Relaxed structures: R-3c Al2O3(01-12) on C2/c ZnSiO3(110)

3 cells of Al2O3(01-12) on 2 of ZnSiO3(110), with [20-2-1] along [1-10]; the film is strained by −2.0% and −4.9% in the plane and +3.1% along its normal. The learned potential PET-MAD placed the film on the substrate, for up to three pairs of terminations. DFT then relaxed up to 6 Å on each side of the interface, with the rest of the substrate held and the rest of the film rigid, and the same atoms of each slab alone.

The interface (60 Al, 162 O, 24 Si and 24 Zn atoms), relaxed in r2SCAN+rVV10:
270
Lattice="-1.743 6.426 0 -10.5673 0 0 0 0 50.4" pbc="T T F"
O -10.232 5.266 6.886
O -4.948 5.266 6.886
O -10.155 2.439 7.389
O -4.872 2.439 7.389
Zn -9.141 0.516 7.529
Zn -3.858 0.516 7.529
Si -10.137 4.017 7.86
Si -4.854 4.017 7.86
O -7.288 6.35 8.309
O -2.005 6.35 8.309
Zn -6.276 1.723 8.559
Zn -0.992 1.723 8.559
O -11.509 3.978 8.862
O -6.226 3.978 8.862
O -8.855 4.188 8.88
O -3.572 4.188 8.88
O -8.033 1.088 9.092
O -2.749 1.088 9.092
Si -7.483 5.01 9.172
Si -2.2 5.01 9.172
Si -8.48 1.399 10.613
Si -3.196 1.399 10.613
O -10.013 2.017 10.591
O -4.729 2.017 10.591
O -7.592 5.383 10.746
O -2.309 5.383 10.746
O -7.352 2.472 11.131
O -2.068 2.472 11.131
Zn -9.195 4.825 11.584
Zn -3.911 4.825 11.584
O -8.458 0.181 11.695
O -3.175 0.181 11.695
Si -11.121 2.445 11.743
Si -5.838 2.445 11.743
O -10.752 3.924 12.248
O -5.468 3.924 12.248
Zn -11.833 5.697 12.457
Zn -6.55 5.697 12.457
O -5.782 1.278 12.876
O -0.499 1.278 12.876
O -8.216 5.031 13.374
O -2.933 5.031 13.374
Zn -7.449 0.612 13.792
Zn -2.165 0.612 13.792
O -8.53 2.385 14.001
O -3.247 2.385 14.001
Si -8.222 3.879 14.529
Si -2.938 3.879 14.529
O -10.858 6.125 14.462
O -5.574 6.125 14.462
Zn -10.09 1.469 14.645
Zn -4.807 1.469 14.645
O -6.755 3.898 15.243
O -1.471 3.898 15.243
O -6.367 0.829 15.564
O -1.083 0.829 15.564
O -9.397 4.26 15.603
O -4.113 4.26 15.603
Si -10.864 4.975 15.62
Si -5.58 4.975 15.62
Si -6.676 1.363 17.055
Si -1.392 1.363 17.055
O -8.142 2.078 17.072
O -2.859 2.078 17.072
O -11.172 5.509 17.111
O -5.889 5.509 17.111
O -10.784 2.44 17.432
O -5.501 2.44 17.432
Zn -7.449 4.87 18.03
Zn -2.165 4.87 18.03
Si -9.317 2.46 18.147
Si -4.034 2.46 18.147
O -6.681 0.214 18.213
O -1.398 0.214 18.213
O -9.009 3.953 18.674
O -3.725 3.953 18.674
Zn -10.09 5.726 18.883
Zn -4.807 5.726 18.883
O -9.323 1.307 19.302
O -4.039 1.307 19.302
O -11.757 5.06 19.8
O -6.473 5.06 19.8
Zn -5.706 0.641 20.218
Zn -0.422 0.641 20.218
O -6.786 2.437 20.429
O -1.505 2.428 20.4
Si -1.184 3.906 20.948
O -9.103 6.148 20.924
Si -6.455 3.92 20.965
O -3.787 6.178 21.035
Zn -8.329 1.52 21.058
Zn -3.033 1.519 21.069
O -10.263 3.873 21.623
O -4.995 3.965 21.684
O -9.862 0.84 21.933
O -4.657 1.037 21.879
Si -9.113 4.962 22.038
O -7.623 4.295 22.062
O -2.304 4.294 22.095
Si -3.801 4.988 22.157
Si -4.935 1.433 23.416
O -1.205 1.798 23.447
Si -10.216 1.231 23.455
O -6.37 2.239 23.571
O -9.491 5.383 23.554
O -4.147 5.357 23.707
O -3.724 2.533 23.756
O -9.074 2.335 23.9
O -5.024 0.041 24.23
Zn -11.076 4.736 24.358
Zn -5.837 4.745 24.361
O -12.033 6.382 24.458
Si -2.311 2.303 24.565
Si -7.62 2.365 24.668
Zn -8.364 5.836 25.133
O -7.304 3.841 25.342
O -1.37 3.401 25.365
Zn -3.199 6.228 25.42
O -2.833 1.218 25.627
O -7.513 1.13 25.651
O -4.762 3.233 26.945
O -2.901 5.064 26.925
O -0.632 1.072 27.001
O -9.349 2.86 27.026
O -8.904 5.369 26.961
O -5.227 0.644 27.088
Al -3.801 1.729 27.18
Al -11.114 2.859 27.168
Al -7.905 3.92 27.303
Al -6.986 0.742 27.374
Al -4.576 4.896 27.56
Al -12.052 6.117 27.572
O -2.317 2.596 27.993
O -11.267 4.505 28.012
O -3.01 0.19 28.086
O -8.778 0.451 28.097
O -7.155 2.381 28.073
O -6.394 4.716 28.057
Al -1.605 1.065 28.849
Al -8.958 2.127 28.811
Al -9.782 5.299 28.847
Al -6.556 6.389 28.814
Al -5.695 3.095 28.852
Al -2.397 4.131 28.918
O -6.599 0.037 29.221
O -10.716 2.177 29.247
O -8.71 3.925 29.23
O -4.183 4.283 29.245
O -2.269 6.023 29.241
O -4.596 1.758 29.256
O -2.174 1.395 30.58
O -8.263 1.809 30.56
O -6.268 3.525 30.572
O -1.77 3.938 30.595
O -10.388 5.668 30.571
O -5.891 6.077 30.564
Al -7.178 0.411 30.923
Al -3.958 1.471 30.933
Al -0.694 2.532 30.95
Al -8.054 3.623 30.922
Al -4.822 4.684 30.945
Al -1.587 5.766 30.955
O -10.544 0.962 31.709
O -5.727 1.203 31.698
O -4.076 3.108 31.701
O -9.828 3.348 31.702
O -8.185 5.251 31.694
O -3.361 5.488 31.69
Al -1.744 0.691 32.456
Al -9.096 1.77 32.456
Al -5.848 2.833 32.456
Al -2.632 3.912 32.456
Al -9.951 4.975 32.456
Al -6.735 6.054 32.456
O -8.016 0.37 32.8
O -3.527 0.787 32.797
O -1.552 2.512 32.8
O -7.63 2.929 32.797
O -5.655 4.654 32.8
O -11.734 5.071 32.797
O -5.567 0.014 34.172
O -1.08 0.431 34.167
O -9.67 2.156 34.172
O -5.183 2.573 34.167
O -3.206 4.298 34.172
O -9.286 4.715 34.167
Al -7.35 0.11 34.511
Al -4.102 1.173 34.513
Al -0.886 2.252 34.511
Al -8.206 3.315 34.513
Al -4.99 4.394 34.511
Al -1.742 5.457 34.513
O -7.471 1.74 35.274
O -2.657 1.979 35.271
O -11.575 3.882 35.274
O -6.76 4.121 35.271
O -5.111 6.024 35.274
O -10.864 6.263 35.271
Al -1.923 0.404 36.035
Al -9.242 1.467 36.034
Al -6.026 2.546 36.035
Al -2.779 3.609 36.034
Al -10.13 4.688 36.035
Al -6.882 5.751 36.034
O -4.946 1.146 36.379
O -0.458 1.563 36.376
O -9.05 3.288 36.379
O -4.561 3.705 36.376
O -2.586 5.43 36.379
O -8.665 5.847 36.376
O -8.578 1.207 37.746
O -2.114 3.349 37.746
O -6.217 5.491 37.746
O -2.497 0.79 37.751
O -6.601 2.932 37.751
O -10.704 5.074 37.751
Al -4.281 0.885 38.09
Al -1.033 1.949 38.092
Al -8.384 3.027 38.09
Al -5.136 4.091 38.092
Al -1.92 5.169 38.09
Al -9.24 6.233 38.092
O -6.052 0.613 38.849
O -10.155 2.755 38.849
O -3.691 4.897 38.849
O -0.298 0.374 38.853
O -4.402 2.516 38.853
O -8.505 4.658 38.853
Al -2.074 0.101 39.611
Al -9.419 1.179 39.611
Al -6.177 2.244 39.611
Al -2.955 3.321 39.611
Al -10.281 4.386 39.611
Al -7.058 5.463 39.611
O -3.853 0.194 39.974
O -1.879 1.923 39.977
O -7.956 2.336 39.974
O -5.982 4.065 39.977
O -1.493 4.478 39.974
O -10.086 6.207 39.977
O -10.009 1.538 41.298
O -5.525 1.955 41.294
O -3.545 3.68 41.298
O -9.629 4.097 41.294
O -7.648 5.822 41.298
O -3.165 6.239 41.294
Al -4.423 0.568 41.716
Al -1.226 1.659 41.71
Al -8.526 2.71 41.716
Al -5.329 3.801 41.71
Al -2.062 4.852 41.716
Al -9.433 5.943 41.71
O -7.804 1.14 42.506
O -2.988 1.375 42.52
O -1.34 3.282 42.506
O -7.092 3.517 42.52
O -5.443 5.424 42.506
O -11.195 5.659 42.52
Al -9.684 0.937 43.089
Al -6.233 1.903 43.083
Al -3.22 3.079 43.089
Al -10.336 4.045 43.083
Al -7.323 5.221 43.089
Al -3.872 6.187 43.083
O -5.317 0.485 43.52
O -0.819 0.9 43.486
O -9.421 2.627 43.52
O -4.923 3.042 43.486
O -2.957 4.769 43.52
O -9.026 5.184 43.486

The strained slab of R-3c Al2O3(01-12) alone (60 Al and 90 O atoms), relaxed in r2SCAN+rVV10:
150
Lattice="-1.743 6.426 0 -10.5673 0 0 0 0 30.24" pbc="T T F"
O -5.195 0.679 6.909
O -0.699 1.094 6.88
O -9.299 2.821 6.909
O -4.802 3.236 6.88
O -2.835 4.962 6.909
O -8.905 5.377 6.88
Al -6.899 0.645 7.304
Al -3.882 1.819 7.307
Al -11.003 2.787 7.304
Al -7.985 3.961 7.307
Al -4.539 4.929 7.304
Al -12.089 6.103 7.307
O -3.026 0.206 7.88
O -8.777 0.442 7.891
O -7.13 2.348 7.88
O -2.313 2.584 7.891
O -11.233 4.49 7.88
O -6.416 4.726 7.891
Al -1.588 1.015 8.676
Al -8.892 2.067 8.682
Al -5.692 3.157 8.676
Al -2.428 4.21 8.682
Al -9.795 5.299 8.676
Al -6.531 6.351 8.682
O -6.572 0.045 9.095
O -4.59 1.771 9.098
O -10.675 2.187 9.095
O -8.693 3.913 9.098
O -4.211 4.329 9.095
O -2.229 6.055 9.098
O -2.162 1.387 10.415
O -8.24 1.802 10.413
O -6.266 3.529 10.415
O -1.776 3.944 10.413
O -10.369 5.671 10.415
O -5.88 6.086 10.413
Al -7.165 0.403 10.786
Al -3.94 1.48 10.786
Al -0.701 2.545 10.786
Al -8.043 3.621 10.786
Al -4.805 4.687 10.786
Al -1.58 5.763 10.786
O -10.534 0.967 11.548
O -5.715 1.207 11.544
O -4.07 3.109 11.548
O -9.818 3.349 11.544
O -8.174 5.251 11.548
O -3.355 5.491 11.544
Al -1.736 0.693 12.297
Al -9.087 1.773 12.297
Al -5.839 2.835 12.297
Al -2.624 3.915 12.297
Al -9.943 4.977 12.297
Al -6.727 6.057 12.297
O -8.007 0.373 12.642
O -3.519 0.79 12.639
O -1.543 2.515 12.642
O -7.622 2.932 12.639
O -5.647 4.657 12.642
O -11.726 5.074 12.639
O -5.558 0.017 14.014
O -1.071 0.433 14.009
O -9.662 2.159 14.014
O -5.175 2.575 14.009
O -3.198 4.301 14.014
O -9.278 4.718 14.009
Al -7.342 0.112 14.353
Al -4.094 1.176 14.355
Al -0.878 2.254 14.353
Al -8.197 3.318 14.355
Al -4.981 4.396 14.353
Al -1.733 5.46 14.355
O -7.463 1.742 15.116
O -2.649 1.982 15.112
O -11.566 3.884 15.116
O -6.752 4.124 15.112
O -5.102 6.026 15.116
O -10.856 6.266 15.112
Al -1.915 0.407 15.876
Al -9.234 1.469 15.876
Al -6.018 2.549 15.876
Al -2.77 3.611 15.876
Al -10.122 4.691 15.876
Al -6.874 5.753 15.876
O -4.938 1.149 16.221
O -0.45 1.565 16.217
O -9.041 3.291 16.221
O -4.553 3.707 16.217
O -2.578 5.433 16.221
O -8.656 5.849 16.217
O -2.489 0.793 17.592
O -8.569 1.209 17.587
O -6.592 2.935 17.592
O -2.106 3.351 17.587
O -10.696 5.077 17.592
O -6.209 5.493 17.587
Al -4.273 0.888 17.932
Al -1.024 1.952 17.933
Al -8.376 3.03 17.932
Al -5.128 4.094 17.933
Al -1.912 5.172 17.932
Al -9.231 6.236 17.933
O -0.29 0.376 18.694
O -6.043 0.616 18.691
O -4.394 2.518 18.694
O -10.147 2.758 18.691
O -8.497 4.66 18.694
O -3.683 4.9 18.691
Al -2.066 0.104 19.453
Al -9.41 1.182 19.453
Al -6.169 2.246 19.453
Al -2.946 3.324 19.453
Al -10.272 4.388 19.453
Al -7.05 5.466 19.453
O -3.845 0.197 19.816
O -1.87 1.926 19.819
O -7.948 2.339 19.816
O -5.974 4.068 19.819
O -1.484 4.481 19.816
O -10.077 6.21 19.819
O -10.001 1.54 21.14
O -5.517 1.957 21.135
O -3.537 3.682 21.14
O -9.62 4.099 21.135
O -7.64 5.824 21.14
O -3.157 6.241 21.135
Al -4.414 0.57 21.557
Al -1.218 1.661 21.551
Al -8.518 2.712 21.557
Al -5.321 3.803 21.551
Al -2.054 4.854 21.557
Al -9.425 5.945 21.551
O -7.795 1.143 22.348
O -1.331 3.285 22.348
O -5.435 5.427 22.348
O -2.98 1.378 22.361
O -7.083 3.52 22.361
O -11.187 5.662 22.361
Al -9.675 0.94 22.93
Al -6.224 1.906 22.925
Al -3.212 3.082 22.93
Al -10.328 4.048 22.925
Al -7.315 5.224 22.93
Al -3.864 6.19 22.925
O -0.811 0.902 23.328
O -4.915 3.044 23.328
O -9.018 5.186 23.328
O -5.309 0.487 23.361
O -9.412 2.629 23.361
O -2.949 4.771 23.361
